Relaxed point defects in TiGeSi10N16 (Pm)

Each is one defect in a periodic cell, named by the atoms that it adds and removes. Nearby atoms may have rearranged, and its site needn't be the most stable one. Unless it was free, the lattice is the bulk crystal's, which may come from another functional.

One interstitial N atom (Ge4N65Si40Ti4, charge +2, atomic moments summing to 0.7 μB), loosely relaxed in r2SCAN:
113
Lattice="3.8685 5.8805 -6.6223 3.8685 -5.8805 -6.6223 -11.6719 0 -6.6357" pbc="T T T"
Ge -3.731 -0.016 -17.256
N -1.006 -0.037 -15.459
N -3.552 2.733 -15.49
N -3.809 -0.058 -15.423
N -6.6 -1.273 -15.283
N -6.166 2.956 -15.234
Ti -5.579 -2.797 -14.846
Si 2.224 -0.041 -14.773
Ti -5.588 0.225 -14.817
Ti -4.619 3.769 -14.454
Si -2.414 -3.008 -14.42
Si -2.398 -0.068 -14.41
Si 5.176 0.02 -14.387
Si -2.188 2.793 -14.412
N -2.387 -1.538 -13.475
N -2.303 1.382 -13.437
N -5.211 -2.966 -13.002
N -5.21 0.001 -12.976
N 2.344 -0.027 -13.042
N -5.122 2.937 -12.854
Si -5.192 -4.471 -12.15
Si -5.186 -1.494 -12.099
Si 2.359 -1.491 -12.088
Si 2.339 1.448 -12.126
Si -5.177 1.441 -12.033
Si -5.234 4.395 -11.955
Si -2.231 -4.471 -11.751
Si -2.225 -1.527 -11.737
Si 5.351 -1.446 -11.689
Si -2.219 1.401 -11.696
Si 5.356 1.49 -11.722
Si -2.256 4.349 -11.699
N -6.692 -4.48 -11.311
N -1.411 -3.003 -11.291
N -1.413 2.894 -11.272
N -6.684 -1.504 -11.247
N -1.406 -0.066 -11.249
N 6.166 0.03 -11.207
N -6.692 1.428 -11.203
N -6.728 4.384 -11.18
N -3.834 -4.484 -11.08
N -3.822 -1.512 -11.051
N 3.733 1.492 -11.089
N 0.97 -1.502 -11.045
N 3.746 -1.455 -11.045
N -3.809 1.403 -10.995
N 0.976 1.44 -11.036
N -3.828 4.413 -10.981
Ge -7.546 -3.003 -10.721
Ge -7.573 -0.051 -10.656
Ge -7.595 2.898 -10.646
Si 0.164 -2.972 -10.549
Si 0.172 -0.038 -10.536
Si 0.164 2.909 -10.529
Si -4.011 -4.486 -9.358
Si 3.349 1.543 -9.419
Si -4.015 -1.5 -9.342
Si 3.489 -1.397 -9.336
Si -4.058 1.425 -9.29
Si -4.055 4.37 -9.27
N 2.577 2.992 -8.877
N -4.727 -2.994 -8.823
N -0.068 -2.948 -8.827
N 2.669 -2.862 -8.837
N -7.751 -0.236 -8.791
N -4.894 -0.063 -8.835
N -0.055 -0.002 -8.813
N 2.683 0.067 -8.829
N -7.67 2.801 -8.824
N -4.874 2.893 -8.819
N -0.097 2.917 -8.81
N -0.052 5.848 -8.83
N 4.931 1.776 -8.675
N -2.443 -4.464 -8.644
N -2.457 -1.484 -8.62
N -2.492 1.435 -8.574
N -2.481 4.377 -8.58
Ti -9.65 0.093 -8.332
Si -1.665 -2.971 -8.172
Si -1.649 -0.024 -8.149
Si -1.682 2.907 -8.129
Si 1.3 -2.904 -7.774
Si -6.28 -0.073 -7.805
Si 1.308 0.031 -7.76
Si 1.259 2.964 -7.746
N -6.348 -1.587 -6.866
N -6.276 1.388 -6.867
N 1.349 -4.385 -6.834
N 1.36 -1.436 -6.811
N 1.359 1.491 -6.797
N 1.35 4.434 -6.806
N -1.55 -2.965 -6.437
N -9.12 -0.115 -6.441
N -1.527 -0.024 -6.416
N -1.522 2.918 -6.403
Si -1.525 -1.498 -5.499
Si -1.522 1.445 -5.48
Si 1.49 -1.466 -5.08
Si 1.47 1.493 -5.059
N -5.272 -0.064 -4.691
N 2.342 -2.931 -4.639
N 2.295 2.957 -4.571
N 2.27 0.011 -4.491
N -2.889 -1.504 -4.416
N -0.129 -1.482 -4.449
N -2.896 1.435 -4.415
N -0.141 1.473 -4.436
Si -3.705 -0.036 -3.933
Si -0.51 -1.451 -2.78
Si -0.448 1.551 -2.746
N -1.152 0.04 -2.192
N 1.117 -1.659 -2.016
N 1.123 1.628 -2.04

One interstitial N atom (Ge4N65Si40Ti4, charge -2, atomic moments summing to 0.7 μB), loosely relaxed in r2SCAN:
113
Lattice="3.8685 5.8805 -6.6223 3.8685 -5.8805 -6.6223 -11.6719 0 -6.6357" pbc="T T T"
Ge -3.731 -0.013 -17.218
N -3.856 -0.023 -15.396
N -1.026 -0.004 -15.401
N 3.793 0.004 -15.444
Ti -5.597 -2.92 -14.792
Si 2.202 -0.001 -14.763
Ti -5.727 0.086 -14.768
Ti -5.726 2.85 -14.768
Si -2.434 -2.944 -14.395
Si -2.472 -0.005 -14.395
Si 5.175 0.022 -14.373
Si -2.472 2.941 -14.395
N -7.091 1.467 -14.222
N -2.405 -1.48 -13.437
N -2.408 1.468 -13.441
N 2.327 -0.007 -13.037
N -5.225 -2.946 -12.928
N -5.159 -0.013 -12.909
N -5.158 2.945 -12.909
Si 2.375 -1.471 -12.098
Si 2.357 1.467 -12.085
Si -5.231 -4.414 -12.028
Si -5.196 -1.469 -12.035
Si -5.194 1.467 -12.049
Si -5.196 4.402 -12.035
Si 5.387 -1.484 -11.759
Si -2.258 -4.413 -11.699
Si -2.254 -1.478 -11.703
Si -2.254 1.467 -11.71
Si -2.254 4.413 -11.703
Si 5.367 1.468 -11.516
N 6.279 -0.062 -11.412
N -1.422 -2.947 -11.254
N -1.432 -0.009 -11.262
N -1.432 2.944 -11.262
N -6.662 -1.474 -11.153
N -6.659 1.467 -11.16
N -6.662 4.409 -11.153
N -6.689 -4.413 -11.139
N 0.964 -1.477 -11.062
N 3.774 -1.492 -11.08
N 0.921 1.467 -11.095
N 3.691 1.466 -11.052
N -3.845 -4.414 -10.991
N -3.828 -1.496 -10.98
N -3.824 1.466 -10.98
N -3.828 4.428 -10.98
Ge -7.6 -2.932 -10.596
Ge -7.57 -0.002 -10.64
Si 0.158 0 -10.56
Ge -7.57 2.937 -10.641
Si 0.158 2.935 -10.56
Si 0.165 -2.944 -10.54
N 5.46 1.469 -9.489
Si 3.467 -1.473 -9.368
Si -4.09 -4.414 -9.275
Si -4.076 -1.479 -9.274
Si -4.068 1.467 -9.28
Si -4.076 4.413 -9.274
Si 3.653 1.467 -9.23
N 2.663 -2.952 -8.856
N 2.664 -0.014 -8.905
N 2.664 2.949 -8.905
N -7.724 -2.919 -8.773
N -4.895 -2.942 -8.779
N -0.076 -2.948 -8.822
N -7.674 0.014 -8.81
N -4.874 -0.002 -8.781
N -0.079 0.003 -8.842
N -7.674 2.924 -8.81
N -4.874 2.937 -8.781
N -0.079 2.934 -8.842
N 5.026 -1.468 -8.653
N -10.483 1.467 -8.658
N -2.496 -4.413 -8.585
N -2.488 -1.472 -8.58
N -2.486 1.467 -8.576
N -2.488 4.407 -8.58
Ti -9.465 -0.026 -8.169
Si -1.667 -2.945 -8.141
Si -1.66 -0.003 -8.145
Si -1.66 2.938 -8.145
Si 1.306 -2.966 -7.75
Si -6.303 -0.001 -7.772
Si 1.326 0.001 -7.822
Si 1.326 2.935 -7.822
N 1.315 -1.453 -6.864
N 1.341 1.468 -6.86
N 1.315 4.389 -6.864
N 1.317 -4.413 -6.783
N -6.273 -1.464 -6.814
N -6.272 1.468 -6.815
N -1.541 -2.94 -6.415
N -1.524 -0.001 -6.413
N -1.524 2.934 -6.413
N -9.094 -0.002 -6.306
Si -1.494 -1.476 -5.475
Si -1.497 1.467 -5.471
Si 1.519 -1.462 -5.137
Si 1.509 1.468 -5.121
N 2.412 -2.884 -4.791
N -5.29 0.001 -4.631
N 2.338 0.009 -4.65
N 2.338 2.927 -4.649
N -0.094 -1.456 -4.458
N -2.904 -1.469 -4.44
N -2.901 1.467 -4.434
N -0.101 1.466 -4.444
Si -3.703 -0.002 -3.917
Si -0.401 -1.473 -2.746
Si -0.382 1.467 -2.725
N -1.205 0.007 -2.234
N 1.157 -1.478 -2.031

One interstitial Si atom (Ge4N64Si41Ti4, charge +4), loosely relaxed in r2SCAN:
113
Lattice="3.8685 5.8805 -6.6223 3.8685 -5.8805 -6.6223 -11.6719 0 -6.6357" pbc="T T T"
Ge -3.466 0.034 -17.484
Ti -5.303 -0.308 -15.714
N -3.618 0.224 -15.559
N -3.824 -2.617 -15.527
N -0.956 0.025 -15.547
N 3.779 -0.004 -15.393
N -6.661 1.183 -15.192
N -6.784 -1.494 -14.976
Ti -5.512 2.807 -14.934
Ti -5.575 -3.039 -14.848
Si 2.178 0.006 -14.734
Si -2.381 -2.84 -14.466
Si -2.256 0.084 -14.434
Si 5.141 -0.045 -14.348
Si -7.043 -0.062 -14.002
N -2.355 -1.38 -13.51
N -2.333 1.538 -13.51
N -5.447 -0.013 -13.185
N -5.118 -2.933 -13.056
N -5.137 2.924 -13.098
N 2.322 -0.002 -12.987
Si -5.08 -4.407 -12.164
Si -5.177 -1.472 -12.163
Si -5.183 1.481 -12.182
Si -5.093 4.396 -12.189
Si 2.327 -1.466 -12.051
Si 2.325 1.471 -12.063
Si -2.174 -4.357 -11.772
Si -2.206 -1.42 -11.756
Si -2.208 1.515 -11.758
Si -2.179 4.453 -11.769
Si 5.311 -1.54 -11.669
Si 5.331 1.452 -11.655
N -6.773 -1.436 -11.45
N -6.636 -4.33 -11.408
N -6.768 1.476 -11.438
N -6.646 4.378 -11.412
N -1.385 -2.88 -11.285
N -1.392 0.043 -11.278
N -1.391 2.969 -11.278
N -3.767 -4.376 -11.08
N -3.835 -1.403 -11.11
N 6.207 -0.053 -11.068
N -3.841 1.451 -11.118
N -3.78 4.41 -11.092
N 3.733 -1.475 -10.96
N 3.732 1.417 -10.997
N 1.008 -1.446 -10.916
N 1.001 1.477 -10.935
Ge -7.535 -2.915 -10.712
Ge -7.567 0.018 -10.666
Ge -7.55 2.959 -10.734
Si 0.157 -2.925 -10.479
Si 0.153 0.02 -10.486
Si 0.158 2.958 -10.486
Si -4.013 -4.376 -9.372
Si -4.051 -1.436 -9.37
Si -4.063 1.489 -9.376
Si -4.025 4.422 -9.383
Si 3.373 -1.599 -9.29
Si 3.422 1.455 -9.323
N -4.857 -2.913 -8.924
N -7.598 -2.771 -8.895
N -4.886 0.027 -8.919
N -7.63 0.22 -8.866
N -4.901 2.969 -8.941
N 2.628 -3.03 -8.757
N -0.097 -2.94 -8.757
N -0.074 0.002 -8.757
N -0.084 2.933 -8.76
N -10.467 -1.619 -8.664
N 2.681 2.88 -8.734
N -2.491 -4.398 -8.571
N -2.502 -1.453 -8.598
N -2.511 1.486 -8.598
N -2.498 4.415 -8.58
N 2.788 -0.053 -8.508
Ti -9.434 -0.089 -8.278
Si -1.7 -2.926 -8.105
Si -1.703 0.014 -8.112
Si -1.693 2.949 -8.108
Si -6.215 -2.862 -7.842
Si -6.237 0.08 -7.828
Si 1.249 -2.992 -7.692
Si 1.27 2.897 -7.702
Si 1.205 -0.039 -7.619
N -6.208 -1.403 -6.89
N -6.228 1.563 -6.898
N 1.343 -4.47 -6.743
N 1.326 -1.528 -6.72
N 1.325 1.446 -6.716
N 1.335 4.377 -6.749
N -1.551 -2.938 -6.365
N -8.999 0.002 -6.43
N -1.543 0.003 -6.374
N -1.547 2.948 -6.362
Si -1.54 -1.467 -5.422
Si -1.546 1.472 -5.426
Si 1.45 -1.517 -4.981
Si 1.439 1.431 -4.979
N -5.25 0.045 -4.677
N 2.291 -3.003 -4.477
N 2.288 -0.038 -4.52
N 2.267 2.923 -4.471
N -0.153 -1.509 -4.366
N -0.163 1.448 -4.367
N -2.901 -1.459 -4.35
N -2.904 1.488 -4.349
Si -3.712 0.016 -3.876
Si -0.408 -1.528 -2.657
Si -0.442 1.385 -2.665
N -1.199 -0.075 -2.126
N 1.157 1.389 -2.004

One interstitial Si atom (Ge4N64Si41Ti4, charge +3, atomic moments summing to 0.6 μB), loosely relaxed in r2SCAN:
113
Lattice="3.8685 5.8805 -6.6223 3.8685 -5.8805 -6.6223 -11.6719 0 -6.6357" pbc="T T T"
Ge -3.491 0.025 -17.429
Ti -5.407 -0.203 -15.676
N -3.833 -2.702 -15.5
N -0.966 0.017 -15.519
N -3.656 0.181 -15.538
N 3.792 -0.004 -15.41
Ti -5.539 2.824 -14.89
Ti -5.607 -2.974 -14.815
Si 2.191 0.003 -14.745
Si -2.398 -2.869 -14.454
Si -2.366 2.996 -14.452
Si 5.162 -0.033 -14.369
Si -2.296 0.06 -14.429
Si -7.049 -0.025 -13.818
N -2.366 -1.406 -13.501
N -2.348 1.518 -13.499
N -5.369 -0.007 -13.151
N -5.148 2.926 -13.061
N -5.127 -2.934 -13.026
N 2.342 -0.003 -13.002
Si -5.112 4.399 -12.158
Si -5.099 -4.409 -12.141
Si -5.159 -1.463 -12.138
Si 2.342 -1.47 -12.065
Si -5.164 1.472 -12.15
Si 2.341 1.471 -12.075
Si -2.188 -4.374 -11.761
Si -2.205 -1.434 -11.752
Si -2.206 1.501 -11.751
Si -2.19 4.439 -11.757
Si 5.326 -1.534 -11.685
Si 5.339 1.468 -11.674
N -6.646 -4.345 -11.374
N -6.721 -1.444 -11.376
N -6.713 1.475 -11.355
N -6.651 4.378 -11.365
N -1.39 -2.899 -11.284
N -1.39 0.03 -11.288
N -1.392 2.961 -11.277
N -3.778 -4.388 -11.062
N -3.819 -1.416 -11.085
N 6.198 -0.041 -11.069
N -3.823 1.452 -11.09
N -3.789 4.408 -11.072
N 0.994 -1.457 -10.968
N 3.749 -1.482 -10.986
N 3.747 1.437 -11.014
N 0.993 1.476 -10.976
Ge -7.534 -2.916 -10.693
Ge -7.559 0.013 -10.659
Ge -7.551 2.946 -10.705
Si 0.164 -2.931 -10.502
Si 0.159 0.012 -10.505
Si 0.165 2.952 -10.505
Si -4.022 -4.387 -9.353
Si -4.054 -1.447 -9.353
Si -4.065 1.484 -9.357
Si -4.033 4.417 -9.361
Si 3.359 -1.54 -9.311
Si 3.393 1.438 -9.338
N -4.865 -2.924 -8.901
N -7.622 -2.818 -8.874
N -4.88 0.019 -8.892
N -7.636 0.15 -8.851
N -4.9 2.962 -8.912
N 2.638 -3.006 -8.796
N -0.086 -2.942 -8.777
N -0.101 0 -8.783
N -0.077 2.935 -8.779
N 2.677 2.898 -8.775
N -10.465 -1.591 -8.662
N 2.641 -0.038 -8.746
N -2.485 -4.403 -8.576
N -2.503 -1.464 -8.593
N -2.511 1.485 -8.592
N -2.49 4.413 -8.583
N 4.962 1.213 -8.495
N 4.858 -1.421 -8.316
Ti -9.441 -0.059 -8.26
Si -1.687 -2.931 -8.118
Si -1.706 0.009 -8.122
Si -1.682 2.945 -8.12
Si -6.247 0.055 -7.817
Si 1.272 -2.977 -7.72
Si 1.224 -0.028 -7.696
Si 1.286 2.907 -7.726
N -6.22 -1.424 -6.877
N -6.239 1.536 -6.884
N 1.363 -4.457 -6.766
N 1.348 -1.506 -6.76
N 1.342 1.445 -6.757
N 1.355 4.39 -6.771
N -1.533 -2.94 -6.381
N -9.017 0 -6.408
N -1.538 0 -6.387
N -1.53 2.943 -6.379
Si -1.525 -1.469 -5.439
Si -1.53 1.469 -5.442
Si 1.47 -1.498 -5.016
Si 1.461 1.434 -5.017
N -5.255 0.031 -4.672
N 2.304 -2.984 -4.512
N 2.298 -0.028 -4.525
N 2.287 2.923 -4.515
N -2.895 -1.463 -4.373
N -0.135 -1.499 -4.391
N -0.143 1.449 -4.392
N -2.898 1.482 -4.374
Si -3.704 0.01 -3.893
Si -0.396 -1.517 -2.681
Si -0.421 1.413 -2.689
N -1.184 -0.054 -2.157
N 1.169 1.435 -2.008

One interstitial Ge atom (Ge5N64Si40Ti4, charge +4), loosely relaxed in r2SCAN:
113
Lattice="3.8685 5.8805 -6.6223 3.8685 -5.8805 -6.6223 -11.6719 0 -6.6357" pbc="T T T"
Ge -3.603 -0.009 -17.344
N -0.908 -0.012 -15.578
N -3.781 -2.866 -15.463
N -3.676 0.05 -15.412
N 3.79 0.006 -15.374
Ti -5.729 -0.093 -15.251
Ti -5.728 3.031 -15.255
Ti -5.599 -2.96 -14.869
Si 2.19 -0.006 -14.744
Si -2.366 -2.955 -14.462
Si -2.151 -0.125 -14.474
Si 5.148 0.011 -14.311
Ge -4.066 1.472 -14.123
N -2.262 -1.494 -13.49
N -2.299 1.472 -13.511
N -5.16 0.119 -13.142
N -5.162 2.819 -13.143
N -5.165 -2.927 -13.03
N 2.291 -0.003 -13.011
Si -5.127 -4.411 -12.151
Si -5.129 -1.438 -12.185
Si -5.129 4.378 -12.185
Si 2.316 -1.472 -12.077
Si 2.318 1.469 -12.083
Si -5.307 1.469 -12.003
Si -2.163 -4.41 -11.767
Si -2.16 -1.479 -11.737
Si -2.16 4.42 -11.738
Si 5.308 -1.49 -11.626
Si -2.199 1.471 -11.625
Si 5.323 1.47 -11.59
N -6.651 -4.41 -11.316
N -1.379 -2.943 -11.261
N -6.652 -1.431 -11.324
N -1.376 0.007 -11.27
N -1.376 2.934 -11.27
N -6.651 4.372 -11.323
N -6.779 1.47 -11.249
N -3.771 -4.411 -11.109
N -3.785 -1.421 -11.123
N -3.849 1.47 -11.077
N -3.784 4.359 -11.123
N 0.975 -1.471 -10.97
N 3.699 -1.463 -11.021
N 6.162 -0.019 -10.962
N 0.983 1.47 -10.97
N 3.705 1.469 -11.022
Ge -7.471 -2.931 -10.722
Ge -7.603 -0.02 -10.664
Ge -7.603 2.96 -10.664
Si 0.178 -2.946 -10.474
Si 0.187 0 -10.471
Si 0.187 2.941 -10.471
Si -3.962 -4.41 -9.414
Si -3.992 -1.425 -9.406
Si -3.992 4.366 -9.406
Si 3.322 -1.492 -9.341
Si -4.051 1.47 -9.334
Si 3.321 1.469 -9.34
N -4.776 -2.928 -8.956
N -4.871 -0.001 -8.916
N -4.871 2.943 -8.916
N -7.543 -2.984 -8.79
N 2.612 -2.961 -8.79
N -0.078 -2.944 -8.752
N -7.65 -0.066 -8.841
N -0.088 0.002 -8.758
N 2.607 -0.007 -8.793
N -0.088 2.941 -8.758
N 2.607 2.946 -8.793
N 4.962 1.469 -8.694
N -2.472 -4.41 -8.595
N -2.477 -1.459 -8.613
N 4.908 -1.527 -8.623
N -2.493 1.47 -8.613
N -2.477 4.4 -8.613
Ti -9.468 0.018 -8.247
Si -1.679 -2.933 -8.122
Si -1.683 0.006 -8.114
Si -1.683 2.935 -8.114
Si -6.02 -2.812 -7.853
Si -6.235 0.018 -7.84
Si 1.279 -2.951 -7.689
Si 1.267 -0.003 -7.69
Si 1.267 2.944 -7.689
N -6.13 -1.443 -6.868
N -6.203 1.472 -6.891
N 1.389 -4.41 -6.699
N 1.359 -1.485 -6.732
N 1.339 1.471 -6.746
N 1.359 4.426 -6.732
N -1.578 -2.939 -6.389
N -9.034 -0.015 -6.407
N -1.569 0.002 -6.383
N -1.569 2.937 -6.383
Si -1.553 -1.469 -5.455
Si -1.542 1.469 -5.438
Si 1.439 -1.451 -5.004
Si 1.446 1.47 -5.015
N -5.247 0.004 -4.639
N 2.268 -0.002 -4.499
N 2.268 2.941 -4.499
N -0.17 -1.48 -4.399
N -2.898 1.47 -4.357
N -0.157 1.469 -4.389
N 2.293 -2.923 -4.34
N -2.893 -1.469 -4.348
Si -3.69 0.007 -3.852
Si -0.547 -1.45 -2.719
Si -0.457 1.469 -2.69
N -1.256 0.02 -2.168
N 1.039 -1.416 -2.002
N 1.145 1.469 -2.009

One interstitial Ge atom (Ge5N64Si40Ti4, charge +2), loosely relaxed in r2SCAN:
113
Lattice="3.8685 5.8805 -6.6223 3.8685 -5.8805 -6.6223 -11.6719 0 -6.6357" pbc="T T T"
Ge -3.689 0.007 -17.219
N -1.012 0.008 -15.48
N -3.77 0.009 -15.422
N 3.757 0.01 -15.427
Ti -5.601 -2.942 -14.837
Ti -5.586 0.009 -14.837
Ti -5.596 2.957 -14.841
Si 2.161 0.007 -14.75
Si -2.398 -2.934 -14.427
Si -2.379 0.008 -14.401
Si 5.087 0.009 -14.359
Si -2.396 2.95 -14.427
N -2.361 -1.469 -13.471
N -2.36 1.486 -13.47
N -5.169 -2.938 -13.008
N -5.175 0.008 -12.99
N 2.335 0.008 -13.017
N -5.172 2.954 -13.009
Si -5.161 -4.4 -12.109
Si -5.155 -1.466 -12.105
Si 2.341 -1.461 -12.072
Si -5.156 1.482 -12.106
Si 2.34 1.477 -12.071
Si -5.163 4.415 -12.109
Si -2.216 -4.403 -11.738
Si -2.213 -1.466 -11.73
Si -2.213 1.482 -11.73
Si -2.216 4.419 -11.737
Si 5.338 -1.459 -11.644
Si 5.336 1.477 -11.642
N -6.711 -4.42 -11.319
N -1.401 -2.94 -11.261
N -6.689 -1.49 -11.328
N -1.403 0.008 -11.268
N -6.689 1.504 -11.324
N -1.402 2.955 -11.261
N -6.704 4.434 -11.308
N -3.82 -4.426 -11.052
N 6.165 0.009 -11.132
N -3.82 4.44 -11.053
N -3.808 -1.475 -11.041
N 0.966 -1.463 -11.011
N 3.728 -1.463 -11.027
N -3.808 1.49 -11.042
N 0.966 1.479 -11.01
N 3.727 1.478 -11.027
Ge -7.497 0.007 -10.752
Ge -7.559 -2.934 -10.673
Ge -7.558 2.951 -10.672
Si 0.165 -2.933 -10.51
Si 0.16 0.008 -10.516
Si 0.164 2.949 -10.511
Si -4.064 -4.404 -9.329
Si -4.035 -1.469 -9.328
Si 3.453 -1.454 -9.321
Si -4.035 1.486 -9.329
Si 3.453 1.472 -9.319
Si -4.065 4.419 -9.33
N -4.882 -2.93 -8.868
N -7.493 0.003 -8.924
N -4.883 2.946 -8.868
N -7.662 -2.919 -8.845
N -0.076 -2.94 -8.784
N 2.654 -2.924 -8.818
N -4.807 0.009 -8.837
N -0.074 0.009 -8.79
N 2.669 0.009 -8.804
N -7.667 2.929 -8.843
N 2.656 2.943 -8.815
N -0.075 2.959 -8.784
N -2.505 -4.399 -8.585
N -2.477 -1.468 -8.585
N 5.037 -1.477 -8.638
N -2.477 1.485 -8.586
N 5.038 1.494 -8.639
N -2.506 4.415 -8.585
Ti -9.263 0.007 -8.431
Si -1.677 -2.936 -8.125
Si -1.674 0.008 -8.129
Si -1.676 2.953 -8.125
Si -6.183 0.007 -7.801
Si 1.294 -2.926 -7.737
Si 1.299 0.009 -7.744
Si 1.294 2.944 -7.735
N -6.235 -1.459 -6.856
Ge -11.444 0.02 -6.941
N -6.236 1.475 -6.857
N 1.365 -4.408 -6.777
N 1.367 -1.456 -6.779
N 1.367 1.473 -6.779
N 1.363 4.427 -6.778
N -9.118 0.008 -6.463
N -1.533 -2.936 -6.39
N -1.532 0.007 -6.392
N -1.532 2.95 -6.39
Si -1.522 -1.464 -5.46
Si -1.521 1.479 -5.461
Si 1.489 -1.464 -5.047
Si 1.489 1.481 -5.048
N -5.269 0.008 -4.659
N 2.294 -2.929 -4.534
N 2.303 0.009 -4.471
N 2.295 2.946 -4.536
N -2.884 -1.459 -4.376
N -0.122 -1.459 -4.414
N -2.883 1.476 -4.376
N -0.122 1.474 -4.412
Si -3.712 0.009 -3.906
Si -0.452 -1.484 -2.739
Si -0.455 1.501 -2.738
N -1.233 0.007 -2.18
N 1.077 -1.368 -1.876
N 1.07 1.383 -1.866

One interstitial Ge atom (Ge5N64Si40Ti4, charge +3, atomic moments summing to 0.8 μB), relaxed in r2SCAN:
113
Lattice="3.8685 5.8805 -6.6223 3.8685 -5.8805 -6.6223 -11.6719 0 -6.6357" pbc="T T T"
Ge -3.604 -0.011 -17.341
N -0.887 -0.009 -15.553
N -3.781 -2.882 -15.46
N -3.634 0.004 -15.445
N 3.796 0.003 -15.379
Ti -5.723 -0.034 -15.204
Ti -5.725 2.973 -15.207
Ti -5.601 -2.945 -14.855
Si 2.196 -0.01 -14.748
Si -2.373 -2.955 -14.459
Si -2.163 -0.127 -14.483
Si 5.157 0.011 -14.317
Ge -4.1 1.472 -14.207
N -2.26 -1.496 -13.486
N -2.337 1.472 -13.521
N -5.164 0.087 -13.106
N -5.164 2.852 -13.106
N -5.156 -2.928 -13.018
N 2.288 -0.007 -13.017
Si -5.136 -1.436 -12.174
Si -5.137 4.375 -12.173
Si -5.129 -4.411 -12.144
Si 2.322 -1.472 -12.072
Si 2.311 1.469 -12.098
Si -5.292 1.469 -12.021
Si -2.168 -4.41 -11.762
Si -2.167 -1.479 -11.738
Si -2.167 4.42 -11.738
Si 5.315 -1.485 -11.623
Si -2.214 1.47 -11.647
Si 5.32 1.47 -11.593
N -6.657 -4.41 -11.325
N -1.381 -2.943 -11.257
N -6.658 -1.434 -11.324
N -1.381 0.01 -11.279
N -1.381 2.931 -11.279
N -6.659 4.374 -11.325
N -6.764 1.47 -11.246
N -3.771 -4.411 -11.098
N -3.784 -1.43 -11.11
N -3.846 1.47 -11.067
N -3.784 4.369 -11.11
N 0.967 -1.47 -10.984
N 3.704 -1.462 -11.016
N 6.16 -0.011 -10.974
N 0.977 1.47 -10.979
N 3.69 1.469 -11.048
Ge -7.472 -2.928 -10.719
Ge -7.594 -0.017 -10.659
Ge -7.594 2.958 -10.659
Si 0.179 -2.945 -10.48
Si 0.179 0 -10.478
Si 0.179 2.941 -10.478
Si -3.956 -4.41 -9.402
Si -3.992 -1.428 -9.399
Si 3.289 1.47 -9.37
Si -3.992 4.369 -9.399
Si 3.35 -1.487 -9.325
Si -4.054 1.47 -9.334
N -4.756 -2.931 -8.931
N -4.87 -0.003 -8.906
N -4.87 2.944 -8.907
N 2.617 -2.96 -8.798
N -7.503 -2.941 -8.823
N -0.072 -2.941 -8.756
N -7.65 -0.053 -8.838
N -0.094 0.004 -8.763
N 2.585 -0.013 -8.814
N -0.095 2.938 -8.763
N 2.585 2.953 -8.813
N 4.891 1.469 -8.726
N -2.457 -4.41 -8.598
N -2.472 -1.456 -8.612
N 4.916 -1.512 -8.591
N -2.499 1.47 -8.6
N -2.472 4.397 -8.612
Ti -9.47 0.004 -8.232
Si -1.673 -2.93 -8.126
Si -1.685 0.008 -8.111
Si -1.686 2.933 -8.111
Si -6.032 -2.811 -7.861
Si -6.242 0.017 -7.836
Si 1.288 -2.95 -7.695
Si 1.263 -0.005 -7.696
Si 1.263 2.947 -7.696
N -6.128 -1.442 -6.863
N -6.199 1.471 -6.884
N 1.333 1.471 -6.753
N 1.388 -4.41 -6.708
N 1.355 -1.485 -6.735
N 1.355 4.427 -6.735
N -1.58 -2.935 -6.394
N -9.025 -0.014 -6.395
N -1.562 0.001 -6.381
N -1.562 2.937 -6.381
Si -1.547 -1.47 -5.449
Si -1.535 1.469 -5.435
Si 1.446 -1.455 -5.001
Si 1.454 1.47 -5.018
N -5.249 0.004 -4.635
N 2.275 -0.002 -4.51
N 2.275 2.942 -4.51
N 2.292 -2.929 -4.352
N -2.902 -1.47 -4.361
N -0.164 -1.48 -4.394
N -2.899 1.47 -4.365
N -0.15 1.469 -4.389
Si -3.69 0.005 -3.857
Si -0.519 -1.453 -2.702
Si -0.442 1.47 -2.685
N -1.252 0.02 -2.176
N 1.047 -1.429 -1.97
N 1.149 1.47 -2.002
